Relaxed surfaces of YNi4P2 (P42/mnm)

Miller indices refer to the conventional cell with roughly a = 7.1 Å, c = 3.6 Å. A slab's termination, or an adsorbate's site, needn't be the most stable one. Unless it was free, the lattice is the bulk crystal's, which may come from another functional.

A (221) slab with O added as an adsorbate (Ni80OP40Y20), relaxed in RPBE with the first 77 atoms held:
141
Lattice="10.204 0 0 0.1327 17.5966 0 0 0 25.691" pbc="T T F"
Y 10.207 17.53 6.498
P 1.266 6.547 6.64
P 6.42 15.372 6.65
Ni 2.126 8.521 7.34
Ni 8.592 15.15 7.296
Ni 7.34 17.347 7.303
P 0.194 2.639 7.367
Y 9.036 5.097 7.41
Ni 3.396 6.3 7.353
Y 3.921 13.999 7.397
P 2.501 16.424 7.357
Ni 8.164 2.151 7.532
Ni 1.712 4.444 7.485
P 7.621 7.505 7.511
Ni 9.88 7.963 7.506
P 5.287 11.563 7.496
Ni 6.833 13.289 7.496
Ni 0.94 14.747 7.522
Ni 4.843 16.814 7.479
Ni 6.045 5.883 7.587
Ni 3.088 11.025 7.574
Ni 5.667 1.698 7.901
Ni 4.349 4.007 7.919
Ni 0.6 10.502 7.897
Ni 9.475 12.813 7.88
P 6.581 3.74 7.998
P 1.5 12.569 7.971
Y 2.645 1.507 8.325
Y 7.739 10.276 8.259
P 3.895 8.063 8.597
P 8.945 16.804 8.781
Ni 9.822 1.245 9.203
Ni 6.075 7.844 9.177
Ni 4.799 10.057 9.162
Ni 1.003 16.635 9.193
P 4.977 0.271 9.501
Ni 0.484 3.646 9.546
P 2.768 4.152 9.498
P 10.136 9.075 9.48
P 7.907 12.944 9.485
Ni 3.507 16.16 9.527
Ni 7.299 0.776 9.588
Ni 4.378 5.941 9.592
Y 1.382 6.621 9.563
Ni 8.603 7.318 9.601
Ni 2.293 9.555 9.573
Ni 5.616 12.5 9.581
Ni 9.519 14.692 9.572
Y 6.502 15.411 9.578
Ni 8.139 3.204 9.848
Ni 1.831 14.184 9.83
Ni 6.909 5.398 9.9
Ni 3.1 12.012 9.881
P 9.172 5.212 10.33
P 4.085 14.056 10.32
Y 5.206 2.979 10.531
Y 0.147 11.766 10.506
P 1.221 0.692 10.746
P 6.378 9.499 10.742
Ni 3.479 0.516 11.239
Ni 2.223 2.712 11.216
Ni 8.625 9.333 11.202
Ni 7.365 11.535 11.228
Ni 5.989 0.038 11.603
P 7.577 1.766 11.604
Ni 9.871 2.253 11.605
Ni 3.063 5.142 11.586
P 5.361 5.639 11.605
Ni 6.948 7.372 11.624
Y 3.943 8.097 11.596
Ni 0.938 8.821 11.567
P 2.524 10.555 11.586
Ni 4.822 11.051 11.605
Ni 8.218 13.94 11.586
P 0.308 14.428 11.587
Ni 1.896 16.156 11.588
Y 9.111 16.895 11.596
Ni 0.522 4.657 11.959
Ni 9.466 6.859 11.985
Ni 5.659 13.485 11.977
Ni 4.408 15.681 11.958
P 1.507 6.694 12.443
P 6.662 15.494 12.46
Y 7.736 4.426 12.68
Y 2.681 13.217 12.666
P 3.794 2.147 12.869
P 8.916 10.986 12.867
Ni 6.049 2.006 13.349
Ni 4.787 4.183 13.315
Ni 0.984 10.79 13.294
Ni 9.96 12.984 13.342
Ni 4.367 0.046 13.648
Y 1.38 0.783 13.612
Ni 8.568 1.497 13.616
Ni 2.265 3.7 13.611
Ni 5.594 6.637 13.612
Ni 9.492 8.872 13.594
Y 6.507 9.56 13.623
Ni 3.512 10.244 13.601
Ni 0.595 15.423 13.604
P 10.178 3.249 13.699
P 7.958 7.114 13.703
P 5.114 12.05 13.687
Ni 7.391 12.57 13.662
P 2.91 15.926 13.695
Ni 3.086 6.136 14.018
Ni 1.817 8.346 14.007
Ni 8.273 14.94 14.017
Ni 7.014 17.136 14.01
P 9.274 16.979 14.423
P 3.997 8.118 14.592
Y 0.141 5.911 14.922
Y 5.25 14.695 14.968
P 6.372 3.642 15.217
P 1.315 12.446 15.205
Ni 8.609 3.392 15.3
Ni 7.288 5.688 15.287
Ni 3.542 12.173 15.268
Ni 2.239 14.496 15.294
Ni 4.787 5.189 15.616
Ni 1.846 10.296 15.601
Ni 6.209 11.647 15.649
Ni 6.944 1.479 15.652
Ni 1.037 2.915 15.69
P 2.583 4.651 15.698
Ni 8.216 8.205 15.686
P 0.282 8.649 15.689
P 7.828 13.458 15.748
Ni 9.961 14.054 15.662
Ni 3.161 16.997 15.703
Y 3.939 2.238 15.803
Ni 4.487 9.865 15.845
Y 9.092 11.025 15.786
P 5.481 17.456 15.78
Ni 9.496 1.059 15.884
Ni 5.764 7.652 15.85
Ni 0.67 16.449 15.899
P 1.458 0.833 16.54
P 6.625 9.608 16.572
O 6.774 14.429 16.696
Y 7.931 16.323 16.735

A (221) slab with O added as an adsorbate (Ni80OP40Y20), relaxed in RPBE with the first 77 atoms held:
141
Lattice="10.204 0 0 0.1327 17.5966 0 0 0 25.691" pbc="T T F"
Y 10.207 17.53 6.498
P 1.266 6.547 6.64
P 6.42 15.372 6.65
Ni 2.126 8.521 7.34
Ni 8.592 15.15 7.296
Ni 7.34 17.347 7.303
P 0.194 2.639 7.367
Y 9.036 5.097 7.41
Ni 3.396 6.3 7.353
Y 3.921 13.999 7.397
P 2.501 16.424 7.357
Ni 8.164 2.151 7.532
Ni 1.712 4.444 7.485
P 7.621 7.505 7.511
Ni 9.88 7.963 7.506
P 5.287 11.563 7.496
Ni 6.833 13.289 7.496
Ni 0.94 14.747 7.522
Ni 4.843 16.814 7.479
Ni 6.045 5.883 7.587
Ni 3.088 11.025 7.574
Ni 5.667 1.698 7.901
Ni 4.349 4.007 7.919
Ni 0.6 10.502 7.897
Ni 9.475 12.813 7.88
P 6.581 3.74 7.998
P 1.5 12.569 7.971
Y 2.645 1.507 8.325
Y 7.739 10.276 8.259
P 3.895 8.063 8.597
P 8.945 16.804 8.781
Ni 9.822 1.245 9.203
Ni 6.075 7.844 9.177
Ni 4.799 10.057 9.162
Ni 1.003 16.635 9.193
P 4.977 0.271 9.501
Ni 0.484 3.646 9.546
P 2.768 4.152 9.498
P 10.136 9.075 9.48
P 7.907 12.944 9.485
Ni 3.507 16.16 9.527
Ni 7.299 0.776 9.588
Ni 4.378 5.941 9.592
Y 1.382 6.621 9.563
Ni 8.603 7.318 9.601
Ni 2.293 9.555 9.573
Ni 5.616 12.5 9.581
Ni 9.519 14.692 9.572
Y 6.502 15.411 9.578
Ni 8.139 3.204 9.848
Ni 1.831 14.184 9.83
Ni 6.909 5.398 9.9
Ni 3.1 12.012 9.881
P 9.172 5.212 10.33
P 4.085 14.056 10.32
Y 5.206 2.979 10.531
Y 0.147 11.766 10.506
P 1.221 0.692 10.746
P 6.378 9.499 10.742
Ni 3.479 0.516 11.239
Ni 2.223 2.712 11.216
Ni 8.625 9.333 11.202
Ni 7.365 11.535 11.228
Ni 5.989 0.038 11.603
P 7.577 1.766 11.604
Ni 9.871 2.253 11.605
Ni 3.063 5.142 11.586
P 5.361 5.639 11.605
Ni 6.948 7.372 11.624
Y 3.943 8.097 11.596
Ni 0.938 8.821 11.567
P 2.524 10.555 11.586
Ni 4.822 11.051 11.605
Ni 8.218 13.94 11.586
P 0.308 14.428 11.587
Ni 1.896 16.156 11.588
Y 9.111 16.895 11.596
Ni 4.409 15.671 11.942
Ni 0.518 4.657 11.964
Ni 9.464 6.859 11.989
Ni 5.669 13.482 11.974
P 1.507 6.695 12.445
P 6.667 15.507 12.448
Y 7.739 4.427 12.681
Y 2.679 13.209 12.657
P 3.815 2.132 12.871
P 8.919 10.978 12.859
Ni 4.785 4.176 13.302
Ni 0.976 10.797 13.292
Ni 9.946 12.99 13.341
Ni 6.081 2.005 13.451
Ni 4.36 0.026 13.627
Y 1.375 0.777 13.614
Ni 8.596 1.489 13.645
Ni 2.271 3.69 13.597
Ni 5.588 6.641 13.615
Ni 9.489 8.876 13.591
Y 6.503 9.573 13.628
Ni 3.506 10.251 13.6
Ni 7.403 12.54 13.64
Ni 0.57 15.418 13.593
P 10.176 3.246 13.697
P 7.952 7.123 13.703
P 5.117 12.041 13.69
P 2.902 15.906 13.673
Ni 3.086 6.138 14.021
Ni 1.81 8.348 14.015
Ni 8.256 14.952 13.997
Ni 7.014 17.172 14.005
P 9.275 16.983 14.441
P 3.988 8.131 14.593
Y 0.14 5.921 14.929
Y 5.247 14.679 14.858
P 6.385 3.622 15.191
P 1.302 12.456 15.193
Ni 8.626 3.438 15.302
Ni 7.277 5.698 15.287
Ni 3.536 12.184 15.271
Ni 2.218 14.494 15.285
Ni 4.794 5.162 15.601
Ni 1.837 10.312 15.602
Ni 9.92 14.039 15.649
Ni 1.049 2.899 15.659
P 2.585 4.637 15.687
Ni 8.205 8.224 15.682
P 0.264 8.685 15.682
Ni 6.174 11.739 15.698
Ni 3.156 16.969 15.684
P 5.454 17.375 15.734
Y 3.957 2.214 15.79
Ni 5.756 7.671 15.848
Ni 4.484 9.889 15.842
Y 9.056 11.086 15.786
P 7.692 13.534 15.797
Ni 6.898 1.494 15.859
Ni 0.694 16.441 15.87
Ni 9.517 1.092 16.087
P 1.498 0.832 16.521
P 6.616 9.643 16.552
Y 7.964 16.378 16.814
O 8.03 0.8 17.263

A (211) slab with CH3 added as an adsorbate (CH3Ni32P16Y8), relaxed in RPBE with the first 28 atoms held:
60
Lattice="8.0354 0 0 -3.2816 9.6619 0 0 0 24.1089" pbc="T T F"
P 4.158 1.592 6.578
Ni 1.944 9.268 6.619
P 0.128 1.397 6.792
Ni 3.336 7.08 6.933
Ni 2.083 2.518 7.069
Y 4.718 4.329 7.115
Y -0.953 9.203 7.15
Ni 1.722 5.123 7.332
Ni -0.247 3.546 7.384
P 1.19 7.318 7.386
Ni -0.666 6.084 7.504
Ni 6.113 1.691 7.775
P 5.376 7.081 7.809
Ni 4.222 9.198 7.943
Ni 3.717 1.743 8.848
P 2.544 3.771 8.926
Ni 1.774 9.193 9.064
P 6.477 3.484 9.2
Ni 0.422 4.753 9.475
Y 0.754 1.702 9.624
Ni 6.045 5.723 9.613
Y 3.086 6.534 9.593
Ni 0.164 7.318 9.585
Ni -2.269 8.279 9.794
P -0.32 9.543 9.986
Ni 4.446 3.849 10.194
P 3.728 9.262 10.237
Ni 5.798 1.608 10.413
Ni 2.071 3.934 11.194
Ni 3.421 1.697 11.414
P 0.861 5.944 11.371
P 4.914 5.659 11.619
Ni -1.178 6.926 11.806
Y -0.916 3.849 11.987
Ni 4.425 7.876 12.002
Y 1.498 8.672 12.028
Ni -1.464 9.485 11.987
Ni 7.389 0.768 12.191
P 1.375 2.053 12.405
Ni 2.823 6.006 12.533
P 5.336 1.77 12.693
Ni 4.151 3.799 12.753
Ni 0.394 6.082 13.675
Ni 1.757 3.857 13.815
P -0.778 8.131 13.79
Ni -2.789 9.107 14.085
Ni 0.071 2.016 14.224
P 3.395 7.854 14.153
Ni 6.109 0.424 14.39
Y 3.155 1.226 14.488
Ni 5.798 3.073 14.521
Y 5.555 6.01 14.455
P -0.277 4.182 14.808
Ni 1.246 8.192 14.797
P 3.708 3.969 15.018
Ni 2.63 5.94 14.977
C 4.951 0.029 16.204
H 5.935 0.347 16.598
H 4.239 0.767 16.64
H 1.466 8.725 16.737

A (221) slab with CH3 added as an adsorbate (CH3Ni80P40Y20), relaxed in RPBE with the first 77 atoms held:
144
Lattice="10.204 0 0 0.1327 17.5966 0 0 0 25.691" pbc="T T F"
Y 10.207 17.53 6.498
P 1.266 6.547 6.64
P 6.42 15.372 6.65
Ni 2.126 8.521 7.34
Ni 8.592 15.15 7.296
Ni 7.34 17.347 7.303
P 0.194 2.639 7.367
Y 9.036 5.097 7.41
Ni 3.396 6.3 7.353
Y 3.921 13.999 7.397
P 2.501 16.424 7.357
Ni 8.164 2.151 7.532
Ni 1.712 4.444 7.485
P 7.621 7.505 7.511
Ni 9.88 7.963 7.506
P 5.287 11.563 7.496
Ni 6.833 13.289 7.496
Ni 0.94 14.747 7.522
Ni 4.843 16.814 7.479
Ni 6.045 5.883 7.587
Ni 3.088 11.025 7.574
Ni 5.667 1.698 7.901
Ni 4.349 4.007 7.919
Ni 0.6 10.502 7.897
Ni 9.475 12.813 7.88
P 6.581 3.74 7.998
P 1.5 12.569 7.971
Y 2.645 1.507 8.325
Y 7.739 10.276 8.259
P 3.895 8.063 8.597
P 8.945 16.804 8.781
Ni 9.822 1.245 9.203
Ni 6.075 7.844 9.177
Ni 4.799 10.057 9.162
Ni 1.003 16.635 9.193
P 4.977 0.271 9.501
Ni 0.484 3.646 9.546
P 2.768 4.152 9.498
P 10.136 9.075 9.48
P 7.907 12.944 9.485
Ni 3.507 16.16 9.527
Ni 7.299 0.776 9.588
Ni 4.378 5.941 9.592
Y 1.382 6.621 9.563
Ni 8.603 7.318 9.601
Ni 2.293 9.555 9.573
Ni 5.616 12.5 9.581
Ni 9.519 14.692 9.572
Y 6.502 15.411 9.578
Ni 8.139 3.204 9.848
Ni 1.831 14.184 9.83
Ni 6.909 5.398 9.9
Ni 3.1 12.012 9.881
P 9.172 5.212 10.33
P 4.085 14.056 10.32
Y 5.206 2.979 10.531
Y 0.147 11.766 10.506
P 1.221 0.692 10.746
P 6.378 9.499 10.742
Ni 3.479 0.516 11.239
Ni 2.223 2.712 11.216
Ni 8.625 9.333 11.202
Ni 7.365 11.535 11.228
Ni 5.989 0.038 11.603
P 7.577 1.766 11.604
Ni 9.871 2.253 11.605
Ni 3.063 5.142 11.586
P 5.361 5.639 11.605
Ni 6.948 7.372 11.624
Y 3.943 8.097 11.596
Ni 0.938 8.821 11.567
P 2.524 10.555 11.586
Ni 4.822 11.051 11.605
Ni 8.218 13.94 11.586
P 0.308 14.428 11.587
Ni 1.896 16.156 11.588
Y 9.111 16.895 11.596
Ni 0.52 4.66 11.96
Ni 9.463 6.861 11.988
Ni 5.659 13.483 11.971
Ni 4.407 15.677 11.953
P 1.507 6.696 12.446
P 6.67 15.502 12.448
Y 7.736 4.426 12.684
Y 2.673 13.214 12.655
P 3.798 2.138 12.869
P 8.917 10.996 12.863
Ni 4.784 4.18 13.308
Ni 0.963 10.797 13.28
Ni 6.054 2.008 13.36
Ni 9.953 13.016 13.45
Y 1.373 0.778 13.623
Ni 8.571 1.49 13.615
Ni 2.268 3.694 13.605
Ni 5.591 6.637 13.617
Ni 9.481 8.876 13.589
Y 6.501 9.568 13.627
Ni 3.501 10.25 13.598
Ni 7.388 12.539 13.628
Ni 0.59 15.428 13.606
Ni 4.381 0.038 13.654
P 10.179 3.252 13.698
P 7.951 7.115 13.71
P 5.107 12.037 13.682
P 2.903 15.926 13.679
Ni 3.083 6.135 14.027
Ni 1.806 8.348 14.015
Ni 8.275 14.938 13.997
Ni 7.021 17.151 13.997
P 9.293 16.974 14.425
P 3.987 8.124 14.59
Y 0.144 5.916 14.929
Y 5.225 14.682 14.856
P 6.384 3.62 15.219
P 1.287 12.455 15.169
Ni 8.614 3.378 15.305
Ni 7.284 5.686 15.292
Ni 3.525 12.177 15.267
Ni 2.231 14.482 15.26
Ni 4.796 5.166 15.615
Ni 1.822 10.312 15.593
Ni 6.946 1.441 15.661
Ni 1.047 2.905 15.684
P 2.595 4.629 15.692
Ni 8.203 8.225 15.684
P 0.256 8.683 15.681
Ni 6.146 11.736 15.692
Ni 3.167 16.984 15.684
Y 3.962 2.196 15.793
Ni 4.476 9.884 15.837
Y 9.04 11.086 15.772
P 7.662 13.524 15.768
Ni 9.922 14.077 15.844
P 5.507 17.366 15.822
Ni 9.5 1.043 15.891
Ni 5.753 7.666 15.851
Ni 0.661 16.412 15.998
P 1.469 0.834 16.527
P 6.61 9.641 16.55
Y 8.011 16.205 16.694
C 10.247 15.024 17.7
H 0.853 15.732 17.983
H 0.399 14.045 18.065
H 9.408 15.264 18.406

A (221) slab with CH3 added as an adsorbate (CH3Ni80P40Y20), relaxed in RPBE with the first 77 atoms held:
144
Lattice="10.204 0 0 0.1327 17.5966 0 0 0 25.691" pbc="T T F"
Y 10.207 17.53 6.498
P 1.266 6.547 6.64
P 6.42 15.372 6.65
Ni 2.126 8.521 7.34
Ni 8.592 15.15 7.296
Ni 7.34 17.347 7.303
P 0.194 2.639 7.367
Y 9.036 5.097 7.41
Ni 3.396 6.3 7.353
Y 3.921 13.999 7.397
P 2.501 16.424 7.357
Ni 8.164 2.151 7.532
Ni 1.712 4.444 7.485
P 7.621 7.505 7.511
Ni 9.88 7.963 7.506
P 5.287 11.563 7.496
Ni 6.833 13.289 7.496
Ni 0.94 14.747 7.522
Ni 4.843 16.814 7.479
Ni 6.045 5.883 7.587
Ni 3.088 11.025 7.574
Ni 5.667 1.698 7.901
Ni 4.349 4.007 7.919
Ni 0.6 10.502 7.897
Ni 9.475 12.813 7.88
P 6.581 3.74 7.998
P 1.5 12.569 7.971
Y 2.645 1.507 8.325
Y 7.739 10.276 8.259
P 3.895 8.063 8.597
P 8.945 16.804 8.781
Ni 9.822 1.245 9.203
Ni 6.075 7.844 9.177
Ni 4.799 10.057 9.162
Ni 1.003 16.635 9.193
P 4.977 0.271 9.501
Ni 0.484 3.646 9.546
P 2.768 4.152 9.498
P 10.136 9.075 9.48
P 7.907 12.944 9.485
Ni 3.507 16.16 9.527
Ni 7.299 0.776 9.588
Ni 4.378 5.941 9.592
Y 1.382 6.621 9.563
Ni 8.603 7.318 9.601
Ni 2.293 9.555 9.573
Ni 5.616 12.5 9.581
Ni 9.519 14.692 9.572
Y 6.502 15.411 9.578
Ni 8.139 3.204 9.848
Ni 1.831 14.184 9.83
Ni 6.909 5.398 9.9
Ni 3.1 12.012 9.881
P 9.172 5.212 10.33
P 4.085 14.056 10.32
Y 5.206 2.979 10.531
Y 0.147 11.766 10.506
P 1.221 0.692 10.746
P 6.378 9.499 10.742
Ni 3.479 0.516 11.239
Ni 2.223 2.712 11.216
Ni 8.625 9.333 11.202
Ni 7.365 11.535 11.228
Ni 5.989 0.038 11.603
P 7.577 1.766 11.604
Ni 9.871 2.253 11.605
Ni 3.063 5.142 11.586
P 5.361 5.639 11.605
Ni 6.948 7.372 11.624
Y 3.943 8.097 11.596
Ni 0.938 8.821 11.567
P 2.524 10.555 11.586
Ni 4.822 11.051 11.605
Ni 8.218 13.94 11.586
P 0.308 14.428 11.587
Ni 1.896 16.156 11.588
Y 9.111 16.895 11.596
Ni 0.521 4.658 11.962
Ni 9.462 6.86 11.989
Ni 5.661 13.48 11.975
Ni 4.406 15.676 11.951
P 1.506 6.696 12.446
P 6.665 15.499 12.442
Y 7.739 4.429 12.695
Y 2.678 13.212 12.66
P 3.791 2.13 12.869
P 8.917 10.982 12.86
Ni 6.038 2.001 13.344
Ni 4.775 4.169 13.291
Ni 0.975 10.794 13.289
Ni 9.95 12.99 13.342
Y 1.377 0.784 13.614
Ni 2.264 3.693 13.603
Ni 9.49 8.872 13.587
Y 6.506 9.569 13.625
Ni 3.508 10.25 13.598
Ni 7.4 12.548 13.644
Ni 0.579 15.421 13.603
Ni 4.372 0.028 13.664
Ni 8.561 1.57 13.655
P 10.169 3.249 13.719
Ni 5.653 6.592 13.651
P 7.945 7.11 13.727
P 5.118 12.04 13.692
P 2.903 15.923 13.686
Ni 3.088 6.134 14.019
Ni 1.816 8.351 14.012
Ni 8.268 14.95 13.985
Ni 7.009 17.153 13.984
P 9.267 17.005 14.403
P 4.004 8.119 14.587
Y 0.139 5.916 14.931
Y 5.239 14.686 14.861
P 6.336 3.587 15.165
P 1.304 12.454 15.194
Ni 3.536 12.185 15.27
Ni 2.214 14.494 15.285
Ni 8.618 3.446 15.407
Ni 7.34 5.66 15.392
Ni 6.928 1.437 15.649
Ni 4.791 5.151 15.596
Ni 1.841 10.313 15.603
Ni 1.084 2.884 15.688
P 2.602 4.629 15.682
Ni 8.208 8.279 15.681
P 0.272 8.691 15.673
Ni 6.17 11.753 15.707
Ni 9.922 14.04 15.658
Ni 3.17 16.965 15.711
Y 3.946 2.176 15.802
Ni 4.484 9.89 15.833
Y 9.055 11.101 15.775
P 7.688 13.557 15.821
P 5.513 17.36 15.835
Ni 9.502 1.043 15.899
Ni 5.77 7.683 15.851
Ni 0.666 16.438 15.884
P 1.463 0.809 16.548
P 6.61 9.661 16.556
Y 8.013 16.258 16.684
C 8.655 4.958 16.925
H 9.57 5.486 17.268
H 8.682 3.96 17.421
H 7.8 5.485 17.41
